Relaxed surfaces of Ni15Zn4Ge (P4/mmm)

Miller indices refer to the conventional cell with roughly a = 3.6 Å, c = 17.9 Å. A slab's termination, or an adsorbate's site, needn't be the most stable one. Unless it was free, the lattice is the bulk crystal's, which may come from another functional.

A (001) slab (1 Ge, 15 Ni and 4 Zn atoms, net moment 6.5 μB), relaxed in r2SCAN with the first 8 atoms held:
20
Lattice="3.5373 0 0 0 3.5373 0 0 0 29.854" pbc="T T F"
Ni 1.769 0 12.28
Ni 0 1.769 12.28
Ni 0 0 14.041
Zn 1.769 1.769 14.041
Ni 1.769 0 15.803
Ni 0 1.769 15.803
Ni 0 0 17.565
Zn 1.769 1.769 17.565
Ni 0 0 6.986
Ge 1.769 1.769 7.098
Ni 1.769 0 8.753
Ni 0 1.769 8.753
Ni 0 0 10.501
Zn 1.769 1.769 10.538
Ni 1.769 0 19.323
Ni 0 1.769 19.323
Ni 0 0 21.13
Zn 1.769 1.769 21.065
Ni 1.769 0 22.816
Ni 0 1.769 22.816

A (001) slab (1 Ge, 15 Ni and 4 Zn atoms, net moment 6.5 μB), relaxed in r2SCAN with the first 8 atoms held:
20
Lattice="3.5373 0 0 0 3.5373 0 0 0 29.8503" pbc="T T F"
Ni 0 0 12.275
Zn 1.769 1.769 12.275
Ni 1.769 0 14.035
Ni 0 1.769 14.035
Ni 0 0 15.809
Zn 1.769 1.769 15.791
Ni 1.769 0 17.574
Ni 0 1.769 17.574
Ni 1.769 0 7.025
Ni 0 1.769 7.025
Ni 0 0 8.711
Zn 1.769 1.769 8.776
Ni 1.769 0 10.518
Ni 0 1.769 10.518
Ni 0 0 19.328
Ge 1.769 1.769 19.327
Ni 1.769 0 21.075
Ni 0 1.769 21.075
Ni 0 0 22.716
Zn 1.769 1.769 22.897

A (100) slab (3 Ge, 45 Ni and 12 Zn atoms, net moment 19.8 μB), relaxed in r2SCAN with the first 20 atoms held:
60
Lattice="3.5373 0 0 0 17.626 0 0 0 22.8232" pbc="T T F"
Ni 0 0 10.527
Ni 1.769 1.752 10.527
Ni 0 3.517 10.527
Ni 1.769 5.29 10.527
Ni 0 7.051 10.527
Ni 1.769 8.813 10.527
Ni 0 10.575 10.527
Ni 1.769 12.336 10.527
Ni 0 14.109 10.527
Ni 1.769 15.874 10.527
Ge 1.769 0 12.296
Ni 0 1.752 12.296
Zn 1.769 3.535 12.296
Ni 0 5.29 12.296
Zn 1.769 7.051 12.296
Ni 0 8.813 12.296
Zn 1.769 10.575 12.296
Ni 0 12.336 12.296
Zn 1.769 14.091 12.296
Ni 0 15.874 12.296
Ni 0 3.542 7.042
Ni 1.769 5.298 7.022
Ni 0 7.059 7.02
Ni 1.769 8.813 7.022
Ni 0 10.567 7.02
Ni 1.769 12.328 7.022
Ni 0 14.084 7.042
Ni 0 0 7.081
Ni 1.769 1.785 7.07
Ni 1.769 15.841 7.07
Ge 1.769 0 8.747
Ni 0 1.778 8.75
Ni 0 5.301 8.718
Ni 0 8.813 8.718
Ni 0 12.325 8.718
Ni 0 15.848 8.75
Zn 1.769 3.55 8.787
Zn 1.769 7.056 8.782
Zn 1.769 10.57 8.782
Zn 1.769 14.076 8.787
Ni 0 0 14.014
Ni 1.769 1.754 14.062
Ni 0 3.493 14.083
Ni 1.769 5.285 14.07
Ni 0 7.05 14.073
Ni 1.769 8.813 14.074
Ni 0 10.576 14.073
Ni 1.769 12.341 14.07
Ni 0 14.133 14.083
Ni 1.769 15.872 14.062
Ni 0 5.282 15.709
Ni 0 8.813 15.72
Ni 0 12.344 15.709
Ge 1.769 0 15.798
Ni 0 1.659 15.78
Ni 0 15.967 15.78
Zn 1.769 3.51 15.857
Zn 1.769 7.044 15.875
Zn 1.769 10.582 15.875
Zn 1.769 14.116 15.857

A (101) slab (3 Ge, 45 Ni and 12 Zn atoms, net moment 20.5 μB), relaxed in r2SCAN with the first 24 atoms held:
60
Lattice="3.5373 0 0 0 17.9774 0 0 0 24.0396" pbc="T T F"
Zn 1.769 5.869 10.111
Ni 1.769 14.868 10.113
Ni 0 7.597 10.458
Ni 0 16.585 10.458
Ni 1.769 0.326 10.803
Zn 1.769 9.324 10.805
Ni 0 2.056 11.15
Ni 0 11.051 11.151
Ni 1.769 3.795 11.499
Zn 1.769 12.772 11.497
Ni 0 5.521 11.846
Ni 0 14.52 11.847
Ni 1.769 7.249 12.192
Ge 1.769 16.237 12.192
Ni 0 8.976 12.539
Ni 0 17.955 12.537
Zn 1.769 1.726 12.888
Ni 1.769 10.703 12.885
Ni 0 3.447 13.233
Ni 0 12.441 13.234
Zn 1.769 5.173 13.58
Ni 1.769 14.172 13.582
Ni 0 6.901 13.926
Ni 0 15.889 13.926
Ni 0 8.27 7.193
Ni 0 17.399 7.164
Zn 1.769 10.051 7.329
Ni 1.769 1.077 7.46
Ni 0 2.771 7.743
Ni 0 11.741 7.805
Zn 1.769 13.477 7.995
Ni 1.769 4.496 8.058
Ni 0 6.212 8.365
Ni 0 15.218 8.399
Ni 1.769 7.913 8.703
Ge 1.769 16.886 8.684
Ni 0 0.723 9.106
Ni 0 9.68 9.08
Ni 1.769 11.411 9.422
Zn 1.769 2.45 9.465
Ni 0 4.158 9.729
Ni 0 13.159 9.761
Zn 1.769 8.627 14.243
Ni 1.769 17.601 14.277
Ni 0 1.325 14.615
Ni 0 10.334 14.637
Ni 1.769 3.088 14.943
Zn 1.769 12.08 14.91
Ni 0 13.866 15.35
Ni 0 4.89 15.363
Ni 1.769 6.593 15.645
Ge 1.769 15.535 15.707
Ni 0 17.21 15.947
Ni 0 8.292 15.952
Ni 1.769 10.017 16.3
Zn 1.769 1.013 16.373
Ni 0 2.773 16.534
Ni 0 11.73 16.601
Ni 1.769 13.425 16.907
Zn 1.769 4.458 16.978

A (102) slab (4 Ge, 60 Ni and 16 Zn atoms, net moment 27.1 μB), relaxed in r2SCAN with the first 28 atoms held:
80
Lattice="3.5373 0 0 0 18.9927 0 0 0 26.7861" pbc="T T F"
Zn 1.769 4.567 11.258
Ni 0 14.073 11.262
Ni 0 0.628 11.583
Ni 1.769 10.13 11.585
Ni 0 6.202 11.914
Ge 1.769 15.699 11.914
Ni 1.769 2.274 12.243
Ni 0 11.776 12.246
Zn 1.769 7.837 12.57
Ni 0 17.325 12.567
Ni 0 3.909 12.899
Ni 1.769 13.414 12.903
Ni 0 9.472 13.226
Zn 1.769 18.979 13.231
Ni 1.769 5.544 13.555
Ni 0 15.04 13.555
Ni 0 1.616 13.885
Zn 1.769 11.101 13.88
Ni 0 7.179 14.212
Ni 1.769 16.666 14.208
Zn 1.769 3.25 14.541
Ni 0 12.755 14.544
Ni 1.769 8.813 14.868
Ni 0 18.304 14.865
Ni 0 4.885 15.197
Ge 1.769 14.381 15.197
Ni 1.769 0.957 15.526
Ni 0 10.459 15.528
Ni 1.769 8.277 7.123
Ni 0 17.76 7.185
Zn 1.769 13.713 7.386
Ni 0 4.168 7.491
Ni 1.769 0.349 7.762
Ni 0 9.81 7.764
Zn 1.769 5.909 7.89
Ni 0 15.377 8.017
Ni 0 1.953 8.309
Ni 1.769 11.403 8.315
Ni 0 7.526 8.597
Ge 1.769 16.975 8.578
Ni 1.769 3.59 8.926
Ni 0 13.058 8.915
Ni 0 18.685 9.321
Zn 1.769 9.144 9.361
Ni 0 5.256 9.596
Ni 1.769 14.737 9.628
Ni 0 10.795 9.948
Zn 1.769 1.335 9.986
Ni 1.769 6.844 10.266
Ni 0 16.372 10.267
Ni 0 2.946 10.591
Zn 1.769 12.428 10.592
Ni 0 8.479 10.942
Ni 1.769 17.98 10.905
Zn 1.769 6.514 15.854
Ni 0 16.002 15.856
Ni 0 2.587 16.177
Ni 1.769 12.098 16.186
Ni 0 8.154 16.503
Zn 1.769 17.639 16.503
Ni 0 13.693 16.813
Ni 1.769 4.216 16.855
Ni 0 0.288 17.145
Zn 1.769 9.793 17.119
Ni 0 5.846 17.504
Ni 1.769 15.321 17.469
Zn 1.769 1.961 17.847
Ni 0 11.474 17.879
Ni 1.769 7.531 18.161
Ni 0 17.004 18.19
Ni 0 3.541 18.46
Ge 1.769 13.037 18.516
Ni 0 9.145 18.753
Ni 1.769 18.652 18.75
Ni 0 14.644 19.027
Zn 1.769 5.181 19.153
Ni 0 1.168 19.321
Ni 1.769 10.739 19.34
Ni 0 6.909 19.58
Zn 1.769 16.331 19.697

A (103) slab (4 Ge, 60 Ni and 16 Zn atoms, net moment 27.5 μB), relaxed in r2SCAN with the first 28 atoms held:
80
Lattice="3.5373 0 0 0 20.5739 0 0 0 25.8097" pbc="T T F"
Ni 0 1.188 10.931
Ni 0 11.48 10.934
Zn 1.769 5.129 11.238
Ni 1.769 15.424 11.244
Ni 0 9.06 11.541
Ni 0 19.338 11.536
Ni 1.769 2.708 11.845
Zn 1.769 12.984 11.839
Ni 0 6.638 12.147
Ni 0 16.925 12.147
Ni 1.769 10.568 12.449
Zn 1.769 0.291 12.455
Ni 0 4.216 12.754
Ni 0 14.512 12.759
Zn 1.769 8.147 13.056
Ni 1.769 18.426 13.051
Ni 0 1.796 13.361
Ni 0 12.088 13.364
Ni 1.769 5.726 13.662
Ge 1.769 16.013 13.662
Ni 0 9.656 13.964
Ni 0 19.938 13.961
Zn 1.769 3.304 14.269
Ni 1.769 13.6 14.274
Ni 0 7.235 14.571
Ni 0 17.514 14.566
Ni 1.769 0.883 14.876
Zn 1.769 11.16 14.87
Zn 1.769 11.823 7.061
Ni 1.769 1.457 7.154
Ni 0 5.313 7.478
Ni 0 15.809 7.457
Ni 1.769 9.409 7.699
Ge 1.769 19.673 7.674
Ni 0 2.989 7.952
Ni 0 13.335 7.954
Zn 1.769 6.968 8.139
Ni 1.769 17.26 8.225
Ni 0 0.573 8.506
Ni 0 10.899 8.478
Ni 1.769 4.51 8.799
Zn 1.769 14.808 8.786
Ni 0 18.744 9.045
Ni 0 8.465 9.082
Ni 1.769 12.428 9.429
Zn 1.769 2.111 9.474
Ni 0 6.063 9.716
Ni 0 16.357 9.747
Zn 1.769 9.988 10.049
Ni 1.769 20.232 10.047
Ni 0 3.623 10.337
Ni 0 13.932 10.35
Ni 1.769 7.551 10.622
Ge 1.769 17.849 10.641
Ni 0 4.812 15.178
Ni 0 15.086 15.179
Ni 1.769 8.745 15.486
Zn 1.769 19.026 15.468
Ni 0 2.399 15.768
Ni 0 12.67 15.753
Zn 1.769 6.322 16.034
Ni 1.769 16.599 16.071
Ni 0 10.215 16.376
Ni 0 20.55 16.355
Ni 1.769 3.923 16.734
Ge 1.769 14.207 16.735
Ni 0 7.817 17.029
Ni 0 18.148 17.033
Zn 1.769 1.525 17.312
Ni 1.769 11.763 17.306
Ni 0 5.402 17.56
Ni 0 15.712 17.559
Ni 1.769 19.688 17.844
Zn 1.769 9.298 17.963
Ni 0 3.025 18.08
Ni 0 13.291 18.068
Ni 1.769 6.827 18.374
Zn 1.769 17.27 18.436
Ni 0 0.531 18.625
Ni 0 10.965 18.622
